Relaxed surfaces of BaCa4Ge2N6 (C2/m)

Miller indices refer to the conventional cell with roughly a = 6.5 Å, b = 10.4 Å, c = 12.4 Å, beta = 98.0°. A slab's termination, or an adsorbate's site, needn't be the most stable one. Unless it was free, the lattice is the bulk crystal's, which may come from another functional.

A (11-2) slab (6 Ba, 24 Ca, 12 Ge and 36 N atoms), relaxed in r2SCAN:
78
Lattice="6.083 0 0 -0.3862 15.4086 0 0 0 27.9617" pbc="T T F"
Ba 1.665 3.928 8.093
Ca 3.04 7.483 8.097
N 4.237 4.98 8.386
Ca 4.081 11.928 8.355
N 1.45 13.034 8.447
N 1.038 6.546 8.597
N 2.388 9.921 8.608
Ca 0.07 15.298 8.599
Ca 0.279 8.777 8.896
N 5.794 2.083 9.173
Ge 5.471 6.063 9.332
Ge 1.376 11.345 9.28
N 4.241 14.125 9.384
Ge 4.706 3.547 9.607
N 5.716 10.894 9.818
N 4.551 7.604 9.858
Ge 2.494 13.749 9.86
Ca 4.126 0.845 10.503
N 3.14 3.04 10.474
Ca 3.724 9.694 10.645
N 1.522 15.171 10.558
N 5.768 4.742 10.739
Ca -0.219 13.231 10.772
N 2.333 12.039 10.865
Ba 2.381 5.77 10.976
Ca 1.121 2.149 11.155
Ca 0.477 10.688 12.372
Ba 5.251 7.055 12.558
N 1.787 8.139 12.749
N 5.263 0.819 12.752
Ca 3.996 3.331 12.8
Ca 1.455 14.972 12.892
N 4.465 9.822 12.962
Ca 3.513 12.051 13.086
N 5.743 13.125 13.085
N 1.915 2.013 13.593
N 3.11 5.359 13.635
Ge 2.892 9.311 13.791
Ge 4.783 14.553 13.766
Ge 0.216 1.59 14.196
Ge 2.107 6.832 14.17
N 1.889 10.784 14.326
N 3.084 14.131 14.369
N 5.338 3.019 14.877
Ca 1.486 4.092 14.875
N 0.534 6.321 15
Ca 3.543 1.172 15.069
N 3.212 8.005 15.212
Ca 1.003 12.812 15.162
N -0.264 15.324 15.21
Ba 5.831 9.088 15.404
Ca 4.522 5.456 15.59
Ca 3.878 13.995 16.807
Ba 2.618 10.374 16.986
N 2.666 4.104 17.096
Ca 5.218 2.912 17.189
N 5.314 11.401 17.223
Ca 1.275 6.45 17.317
N 3.477 0.972 17.404
N 1.859 13.103 17.487
Ca 0.872 15.299 17.459
Ge 2.505 2.395 18.102
N 5.366 5.249 18.144
N 0.448 8.539 18.103
Ge 0.293 12.596 18.355
N 0.758 2.019 18.577
Ge 5.611 10.08 18.63
Ge 3.623 4.799 18.681
N 5.288 14.06 18.788
Ca 4.72 7.367 19.066
Ca 4.929 0.846 19.362
N 2.611 6.223 19.353
N 3.961 9.597 19.365
N 3.548 3.109 19.515
Ca 0.917 4.216 19.607
N 0.762 11.164 19.576
Ca 1.958 8.66 19.865
Ba 3.333 12.216 19.869

A (11-3) slab (6 Ba, 24 Ca, 12 Ge and 36 N atoms), relaxed in r2SCAN:
78
Lattice="6.083 0 0 3.0467 19.1547 0 0 0 26.4816" pbc="T T F"
Ca 2.802 12.108 8.128
N 8.105 14.284 8.378
N 4.188 9.788 8.524
Ca 6.761 8.735 8.644
Ge 7.277 15.854 8.676
Ba 4.438 18.065 8.962
N 6.945 11.082 9.172
N 5.571 15.693 9.299
Ca 5.686 4.425 9.389
N 5.07 6.809 9.388
N 8.131 17.272 9.429
Ge 4.075 8.354 9.73
Ge 5.204 10.821 9.741
Ca 6.448 13.39 9.826
Ca 2.92 5.788 9.868
N 3.732 3.589 10.118
N 4.231 12.364 10.085
Ca 3.569 14.798 10.086
N 0.945 1.871 10.202
Ba 4.402 0.79 10.252
N 2.319 8.043 10.337
Ca 2.472 10.524 10.714
Ge 2.09 3.231 10.9
N 1.127 4.829 11.085
N 5.024 9.375 11.127
Ca 6.417 7.089 11.425
Ca 6.379 16.457 11.438
N 5.33 18.543 11.639
Ge 1.263 0.928 11.853
N 7.512 13.898 11.964
Ca 4.1 12.692 12.411
N 4.18 15.253 12.481
N 2.363 2.307 12.623
Ba 5.036 3.386 12.622
N 5.757 0.619 12.776
Ca 3.183 8.402 12.877
N 2.296 10.946 12.964
Ge 2.485 14.975 13.163
Ca 3.709 17.563 13.163
Ca 6.204 9.916 13.319
Ge 7.427 12.505 13.319
N 7.617 16.533 13.517
Ca 6.73 19.078 13.604
N 7.192 7.706 13.706
Ba 1.83 4.938 13.859
N 4.503 6.018 13.859
N 5.732 12.227 14.001
Ca 5.813 14.788 14.07
N 2.401 13.582 14.517
Ge 5.603 7.397 14.628
N 4.583 8.937 14.842
Ca 3.534 11.022 15.043
Ca 0.449 1.235 15.056
N 5.739 3.496 15.397
N 4.888 18.104 15.355
Ge 4.776 5.094 15.581
Ca 7.441 16.955 15.768
N 4.547 0.282 16.144
Ba 2.464 7.534 16.23
N 5.921 6.453 16.28
N 3.134 4.736 16.364
Ca 6.344 12.681 16.395
N 5.681 15.115 16.396
Ca 3.946 2.536 16.614
Ca 3.465 14.089 16.656
Ge 4.709 16.658 16.74
Ge 5.837 19.126 16.751
N 1.796 1.516 17.094
Ca 1.18 3.899 17.092
N 1.781 10.208 17.053
N 4.342 11.787 17.183
N 2.968 16.398 17.309
Ba 5.474 9.415 17.52
Ge 2.636 11.625 17.806
Ca 3.152 18.744 17.837
N 5.724 17.691 17.958
N 7.891 13.195 18.104
Ca 7.11 15.372 18.353

A (11-1) slab (4 Ba, 16 Ca, 8 Ge and 24 N atoms), relaxed in r2SCAN:
52
Lattice="6.083 0 0 2.2638 12.9579 0 0 0 26.3918" pbc="T T F"
Ca 1.836 7.984 8.222
N 6.249 6.425 8.508
Ge 4.664 5.66 8.846
Ba 3.123 11.796 8.883
N 4.058 3.994 9.127
Ca 1.869 5.028 9.245
N 7.201 9.714 9.401
N 3.433 6.9 9.514
N 5.811 12.681 9.545
Ca 2.62 1.968 9.824
N 0.391 1.054 10.219
Ca 5.503 8.119 10.174
Ge 6.132 10.959 10.273
Ge 4.832 0.406 10.814
Ca 5.518 3.21 10.933
N 4.551 10.217 10.908
N 1.544 4.353 11.403
Ca 2.435 9.434 11.457
N 7.292 11.644 11.707
N 3.883 1.675 11.784
Ca 3.31 6.165 11.825
N 6.75 7.364 12.224
Ba 3.928 12.722 12.252
Ge 6.644 5.436 12.523
N 4.95 4.818 12.943
Ca 3.002 3.355 13.15
Ca 5.344 9.603 13.242
N 3.397 8.14 13.449
Ge 1.703 7.521 13.868
Ba 4.419 0.236 14.14
N 1.597 5.594 14.167
Ca 5.037 6.793 14.567
N 4.463 11.283 14.607
N 1.055 1.314 14.685
Ca 5.912 3.524 14.935
N 6.803 8.604 14.989
N 3.796 2.741 15.484
Ca 2.829 9.748 15.459
Ge 3.515 12.552 15.578
Ge 2.215 1.999 16.119
Ca 2.844 4.838 16.217
N 7.955 11.904 16.173
Ca 5.726 10.989 16.568
N 2.536 0.277 16.847
N 4.913 6.058 16.878
N 1.146 3.244 16.991
Ca 6.478 7.93 17.147
N 4.288 8.964 17.265
Ba 5.224 1.162 17.509
Ge 3.683 7.298 17.546
N 2.098 6.532 17.883
Ca 6.51 4.974 18.17
